Relaxed structures from a DFT study of an N vacancy near the interface of SiO2 on Si3N4

They can include metastable forms and reference structures, such as a clean host or a free molecule. Learned potentials proposed many of the starting structures, and made any amorphous part.

A periodic cell (H22N161O150Si194, net moment 1 μB), relaxed in HSE06:
527
Lattice="11.3 11.3 0 -11.3 11.3 0 0.0291 0.0511 25.4063" pbc="T T T"
Si 1.073 7.875 0.026
O -4.976 10.105 0.131
Si 6.87 8.59 0.247
O 6.312 10.112 0.16
Si -4.407 8.589 0.252
Si -8.068 9.701 0.294
Si 3.221 9.684 0.342
O -0.744 10.525 0.345
O 10.493 10.546 0.284
N 1.809 17.751 0.343
O -2.276 5.862 0.372
N 1.827 6.407 0.394
O -2.286 17.172 0.364
N -0.572 19.134 0.416
N -0.556 7.811 0.455
Si -1.686 2.221 0.666
Si -1.622 13.498 0.697
O 5.01 5.889 0.799
N -7.092 8.343 0.81
N 4.216 8.331 0.819
O 5.012 17.196 0.8
O -0.23 2.91 0.906
N 1.706 9.186 0.942
N 1.687 20.546 0.856
Si 1.138 1.984 1.025
O -0.182 14.209 0.957
N -7.5 11.119 1.067
N 3.779 11.101 1.121
Si 1.188 13.287 1.067
Si -5.161 16.064 1.08
Si 6.146 16.075 1.093
N -3.002 3.069 1.299
Si 3.486 3.778 1.348
Si -5.772 10.876 1.269
Si 5.512 10.87 1.306
N -2.956 14.344 1.286
Si 3.498 15.115 1.333
Si -1.27 6.567 1.427
Si -1.278 17.891 1.404
N -4.99 12.293 1.6
N 6.261 12.304 1.632
O -8.757 13.79 1.648
O 2.582 13.821 1.688
N -6.192 14.772 1.718
N 5.105 14.792 1.737
N -4.656 7.936 1.837
N 6.639 7.923 1.83
Si 10.6 11.086 1.841
N -1.991 12.115 1.83
N 9.244 12.128 1.778
Si -0.626 11.069 1.903
N -0.081 5.457 2.023
Si 1.556 6.041 2.011
N -0.08 16.79 2.002
Si 1.54 17.418 1.965
Si -3.481 12.845 2.071
Si 7.772 12.867 2.073
N 0.649 0.84 2.168
N 0.718 12.145 2.225
N 2.729 16.247 2.338
N 2.742 4.876 2.414
N -4.174 5.26 2.443
Si -6.253 8.396 2.372
Si 5.046 8.371 2.381
N -4.171 16.539 2.425
Si 1.309 20.48 2.55
Si 1.346 9.092 2.64
Si -5.742 13.412 2.689
Si 5.522 13.427 2.733
Si -3.261 3.863 2.81
N -6.086 10.038 2.792
N 5.212 10.008 2.823
Si -3.237 15.151 2.785
N -0.32 21.041 2.82
N -2.121 7.073 2.914
N -0.274 9.705 2.882
Si -7.533 11.005 2.862
Si 3.765 10.977 2.915
N -2.139 18.384 2.891
H -1.022 20.318 2.926
Si -3.881 6.901 2.967
H -1.006 9.011 2.982
Si -3.892 18.182 2.952
N 1.553 7.425 3.142
N 1.488 18.834 3.063
H 3.72 6.726 3.396
N -4.194 13.802 3.396
N 7.082 13.812 3.417
Si -0.314 4.571 3.475
N -8.919 10.182 3.481
Si -0.305 15.907 3.459
H 3.652 18.154 3.469
N 2.402 10.128 3.552
N -6.979 12.562 3.585
N 0.846 3.353 3.727
N 4.402 7.415 3.675
N -6.887 7.477 3.687
N 4.317 12.534 3.651
N 0.889 14.707 3.743
N -1.796 15.138 3.738
Si 0.64 1.642 3.769
N -1.819 3.827 3.758
Si 0.728 12.974 3.828
Si 2.392 15.524 3.85
Si 2.441 3.999 3.893
H -1.614 1.889 4.103
H -1.547 13.177 4.096
N -0.903 1.233 4.388
N -0.821 12.567 4.436
Si -1.632 18.012 4.53
Si -1.604 6.694 4.554
N 6.819 7.348 4.573
N -4.461 7.38 4.582
N -0.125 17.294 4.639
N -0.109 5.929 4.665
N 2.421 16.955 4.724
Si 1.36 18.216 4.71
Si 1.435 6.733 4.765
N -9.382 12.445 4.826
N 2.438 5.36 4.88
N 1.971 12.418 4.905
Si -7.883 13.308 4.92
N 3.442 14.812 5
N -2.847 5.559 5.124
Si 5.237 7.159 5.149
Si -9.425 10.724 5.059
Si 1.893 10.694 5.117
Si 3.531 13.145 5.114
N -2.848 16.855 5.11
Si -6.047 7.218 5.158
H -3.871 13.748 5.194
H 7.41 13.747 5.205
Si -2.283 4.016 5.47
Si -2.264 15.318 5.45
N 0.305 21.727 5.639
N 0.324 10.411 5.692
Si -1.011 11.614 5.781
Si 10.245 11.606 5.754
N -2.037 19.085 5.832
Si -3.499 6.858 5.922
N -2.008 7.776 5.853
Si -3.508 18.146 5.914
N 4.86 5.622 6.012
N -3.236 14.015 5.953
N 8.046 14.007 5.967
Si 3.317 16.288 5.956
N 4.87 16.98 6.019
N 1.902 7.618 6.195
N -8.256 10.177 6.207
N 1.876 19.009 6.188
Si 3.295 4.963 6.264
N 3.057 10.123 6.271
N -2.375 10.689 6.267
N 8.893 10.679 6.267
H -5.806 10.809 6.283
H -0.434 16.286 6.349
H -0.457 4.971 6.388
N 5.054 8.223 6.549
N -6.23 8.314 6.53
H 5.527 10.635 6.475
N -7.214 12.982 6.546
N -1.114 15.594 6.64
N -1.152 4.294 6.677
N 4.172 12.821 6.697
Si 3.357 8.499 6.793
Si -7.938 8.565 6.778
Si -2.001 9.095 6.889
Si -7.072 11.252 6.862
Si -2.016 20.388 6.883
Si 4.255 11.121 7.005
N -0.595 0.87 7.281
N -0.571 12.168 7.317
Si 0.34 21.96 7.343
N -4.302 6.575 7.391
Si 0.352 10.659 7.392
N 2.29 16.481 7.365
Si -5.489 16.573 7.431
Si 5.792 16.587 7.431
N -4.286 17.852 7.392
N 2.167 5.266 7.538
Si -3.842 13.802 7.541
Si 7.448 13.79 7.556
N -5.23 14.865 7.643
N 6.05 14.853 7.65
N -3.605 9.177 7.724
N 7.684 9.156 7.734
Si -3.326 10.913 7.731
Si 7.959 10.894 7.744
Si 1.846 18.111 7.72
Si 1.769 6.876 7.817
Si 6.325 8.124 7.849
Si -4.978 8.162 7.834
N -4.517 12.183 7.864
N 6.776 12.171 7.92
N -0.545 20.602 7.926
N -0.551 9.311 7.969
Si -6.713 13.955 7.997
N -9.695 11.541 8.106
Si 4.67 13.852 8.09
N 1.626 11.529 8.153
Si -1.049 15.108 8.238
N 0.533 3.172 8.311
Si -1.09 3.814 8.275
N 0.585 14.474 8.28
N 3.176 19.017 8.303
Si 0.491 1.506 8.394
N 3.136 7.756 8.356
Si 0.523 12.812 8.419
N -2.404 2.723 8.521
N -2.38 14.034 8.5
N -7.109 10.925 8.594
Si 1.959 15.382 8.625
Si 1.873 4.093 8.718
N 4.194 10.855 8.731
N 4.889 5.57 8.824
N 4.91 16.869 8.848
N -8.09 14.443 8.891
N 3.264 14.402 8.879
N 0.598 18.274 8.918
N 0.54 7.018 9.018
N -2.456 11.195 9.185
N 8.86 11.164 9.18
Si -5.666 11.728 9.165
Si 5.649 11.681 9.246
Si 0.249 19.928 9.272
Si -6.999 7.045 9.427
Si 4.275 7.036 9.438
N -5.691 8.189 9.445
Si 0.197 8.668 9.352
Si -8.715 11.009 9.382
N 5.611 8.147 9.459
Si 2.575 10.995 9.454
N -1.125 4.895 9.606
Si -1.906 12.783 9.582
Si 9.385 12.76 9.582
N -6.239 13.217 9.624
N -1.077 16.189 9.568
H -6.085 16.287 9.585
H 5.273 16.31 9.61
N 5.087 13.172 9.714
N 1.699 20.879 9.833
N 1.659 9.592 9.896
N -0.235 1.252 9.956
N -0.227 12.58 9.974
H -2.006 4.945 10.094
H -1.932 16.186 10.104
Si 0.192 5.778 10.249
N 1.712 16.156 10.152
Si 0.252 17.068 10.18
N 1.623 4.83 10.251
N -4.887 10.714 10.271
N 6.457 10.652 10.296
Si -7.745 13.624 10.389
Si 3.556 13.618 10.417
N -8.898 12.313 10.634
Si -3.296 11.229 10.668
Si 8.042 11.177 10.673
N 2.393 12.325 10.677
Si 5.858 9.143 10.838
Si -5.448 9.189 10.821
N -0.425 8.746 10.941
N -0.384 20.006 10.864
N 3.826 6.501 11.024
N -2.877 12.918 10.975
N 8.423 12.873 10.978
N 3.867 17.818 11.019
H -2.494 18.377 11.004
H -2.518 7.093 11.06
Si 0.646 0.867 11.35
Si 2.931 16.347 11.338
Si 2.887 5.035 11.378
Si 0.638 12.184 11.38
Si 1.186 20.534 11.434
Si 1.16 9.247 11.496
N -7.654 14.79 11.709
N 3.669 14.801 11.705
Si -1.321 18.866 11.741
Si -1.351 7.591 11.801
N -0.13 17.578 11.815
N -0.169 6.299 11.879
O 7.039 8.748 11.916
O -4.259 8.79 11.89
N -6.834 9.197 11.902
N 4.462 9.178 11.907
N -2.62 10.795 12.214
N 8.703 10.756 12.224
Si 3.749 7.646 12.313
Si -7.534 7.659 12.303
N -10.344 10.692 12.254
N 0.949 10.714 12.298
N 2.026 8.04 12.414
N 2.04 19.337 12.377
Si -2.234 12.5 12.484
Si 9.077 12.47 12.483
N -0.52 1.597 12.579
N -0.528 12.916 12.599
O 2.219 5.454 12.812
O 2.234 16.743 12.764
O -5.708 16.051 12.919
O 5.602 16.057 12.93
Si 1.153 17.94 12.911
Si 1.133 6.65 12.956
Si 7.435 9.941 12.992
Si -3.87 9.963 12.991
N -5.22 11.084 13.029
N 6.086 11.067 13.025
Si -6.786 14.849 13.245
Si 4.528 14.85 13.248
N -1.711 8.219 13.345
Si 4.612 10.246 13.31
Si -6.693 10.261 13.306
N -1.691 19.48 13.296
H -1.152 9.04 13.543
O -8.038 11.145 13.509
O 3.272 11.137 13.525
H -1.125 20.295 13.504
O -5.902 13.558 13.583
O 5.412 13.555 13.58
N -6.643 7.075 13.739
N 4.653 7.061 13.742
O 8.039 12.938 13.665
O -3.272 12.964 13.669
Si -9.597 10.759 13.779
Si 1.71 10.775 13.813
Si -5.293 5.984 13.905
O -3.851 6.784 13.887
Si 6.506 12.451 13.946
Si -5.293 17.272 13.897
O -3.846 18.06 13.873
Si -4.801 12.466 13.952
Si 0.108 1.888 14.119
Si 0.105 13.202 14.138
O 1.173 3.091 14.187
O 1.174 14.402 14.205
O 0.818 6.924 14.531
Si -2.908 7.974 14.535
O 0.834 18.205 14.49
Si -2.886 19.246 14.499
O 3.586 3.748 14.605
N 7.571 9.445 14.64
N -3.747 9.472 14.644
O -10.38 11.875 14.606
O 0.927 11.896 14.631
O 3.594 15.041 14.606
O 1.522 9.458 14.698
O 1.521 20.74 14.66
N 4.854 9.549 14.89
N -6.461 9.564 14.891
O -1.054 2.156 15.186
Si -6.785 7.934 15.233
Si 4.52 7.922 15.235
O -1.058 13.466 15.205
O -5.099 5.181 15.31
O -5.099 16.467 15.302
Si 2.232 3.3 15.408
Si 2.244 14.598 15.42
Si 1.531 19.336 15.438
Si 1.534 8.05 15.47
O 6.391 11.835 15.458
O -4.923 11.855 15.465
Si -5.029 10.217 15.624
Si 6.29 10.196 15.62
O 3.052 7.64 15.823
O 3.047 18.937 15.813
O -2.176 19.057 15.935
O -2.21 7.786 15.976
O -8.884 13.186 16.234
O 2.429 13.186 16.249
O -5.676 7.408 16.323
O 5.633 7.395 16.32
O 1.515 4.374 16.444
O 1.536 15.67 16.462
Si -4.973 5.979 16.705
Si -4.961 17.267 16.694
Si -1.061 1.99 16.785
O -0.806 5.812 16.828
Si -1.056 13.291 16.804
O -0.785 17.099 16.823
O 0.835 8.256 16.901
O 0.823 19.553 16.864
Si -2.01 6.802 17.239
O -5.146 9.976 17.234
O 6.165 9.966 17.232
O -2.538 12.836 17.182
O 8.757 12.835 17.162
Si -1.993 18.092 17.214
O 0.092 0.979 17.266
O -3.485 6.11 17.336
O 0.097 12.277 17.276
O -3.468 17.402 17.31
Si 0.198 4.673 17.386
Si -9.604 12.205 17.363
Si 1.701 12.208 17.378
Si 0.214 15.968 17.398
O -0.739 3.378 17.505
O -9.331 10.582 17.479
O 1.971 10.586 17.502
O -0.724 14.673 17.528
O -5.804 16.413 17.731
O 5.477 16.418 17.732
Si 1.227 9.265 18.12
Si 1.223 20.556 18.087
O -6.593 14.082 18.368
O 4.704 14.085 18.375
Si 7.985 13.077 18.548
Si -5.456 10.764 18.621
Si 5.847 10.762 18.613
Si -3.312 13.074 18.568
O -4.003 14.539 18.611
O 7.293 14.543 18.589
O -1.637 18.814 18.634
O -1.641 7.514 18.661
O -4.453 11.991 18.724
O 6.847 11.993 18.711
O -9.019 12.875 18.719
O 2.284 12.878 18.735
Si -5.478 15.201 18.731
Si 5.819 15.206 18.728
O -0.203 20.999 18.721
O -0.201 9.699 18.756
O -6.91 11.456 18.763
O 4.393 11.456 18.758
O 0.583 5.081 18.886
O 0.592 16.384 18.897
Si -7.457 12.939 19.123
Si 3.849 12.938 19.131
O 2.104 8.415 19.215
O 2.097 19.693 19.177
Si -1.315 20.139 19.529
Si -1.319 8.839 19.555
O -2.237 12.771 19.727
O 9.059 12.778 19.708
O -2.733 9.573 19.786
O 8.568 9.562 19.776
O -5.257 9.824 19.932
O 6.045 9.823 19.925
O 3.838 6.564 20.212
O -5.558 15.922 20.166
O 5.755 15.926 20.165
O 3.848 17.861 20.203
Si 0.736 4.96 20.485
Si 2.506 7.465 20.487
Si 0.75 16.255 20.496
Si 2.511 18.762 20.461
O 1.841 3.804 20.715
O -7.367 13.409 20.663
O 3.945 13.402 20.673
O 1.856 15.098 20.719
O 1.312 6.429 20.909
Si -3.928 9.828 20.864
Si 7.375 9.823 20.855
O 1.327 17.726 20.912
O -0.679 20.027 21.029
Si 4.84 5.605 21.075
O -0.699 8.721 21.062
Si 4.85 16.907 21.073
Si 8.973 12.268 21.24
O -0.647 4.534 21.276
Si -2.323 12.263 21.26
O -0.627 15.822 21.291
Si 3.136 3.236 21.497
O -3.634 11.309 21.508
O 7.669 11.305 21.494
Si 3.149 14.532 21.505
O -1.064 11.326 21.64
O 10.238 11.336 21.611
O 2.878 19.748 21.704
O 2.872 8.425 21.75
O 3.994 4.533 21.952
O -5.495 6.52 21.976
O 5.796 6.517 21.976
O -4.027 8.692 22.015
O 7.271 8.688 22.008
O -2.318 13.682 22.044
O 8.966 13.688 22.025
O 4.006 15.833 21.951
Si -0.46 21.228 22.126
Si -0.467 9.918 22.16
Si -1.257 3.536 22.443
O 1.109 10.215 22.403
O 1.113 21.539 22.373
Si -1.238 14.828 22.461
O -8.635 13.745 22.799
O 2.678 13.746 22.81
Si -4.476 7.38 22.878
Si 6.816 7.378 22.874
O -0.011 2.67 22.972
Si -9.11 9.183 22.956
Si 2.182 9.165 23.001
O 0.004 13.962 23.004
O -3.197 6.463 23.282
O -3.211 17.754 23.278
O -1.167 9.407 23.518
O -1.178 20.705 23.471
Si 1.407 2.912 23.663
O -1.967 4.307 23.681
Si 1.427 14.217 23.684
O -1.956 15.606 23.689
O 1.464 4.586 23.765
O 1.293 8.097 23.841
O 1.471 15.895 23.752
O 1.286 19.415 23.781
O 3.679 6.506 24.024
O -8.07 9.796 24.049
O 3.695 17.818 24.014
O 3.205 9.799 24.099
Si -2.957 5.339 24.44
N -5.166 7.751 24.401
N 6.114 7.756 24.392
Si -2.959 16.633 24.435
Si 2.554 5.459 24.605
Si 2.557 16.78 24.585
H -1.703 13.067 24.73
H 9.5 13.112 24.694
O 1.493 1.842 24.876
O 1.532 13.161 24.911
O -4.365 4.743 25.028
O -4.364 16.025 25.022
Si -6.576 7.137 25.14
Si 4.716 7.129 25.14
Si -1.31 9.215 25.111
Si -1.344 20.521 25.062
O 3.367 4.198 25.21
O 3.368 15.512 25.191
O 8.441 8.84 25.343
O -2.83 8.849 25.393
Si 1.085 19.264 25.372
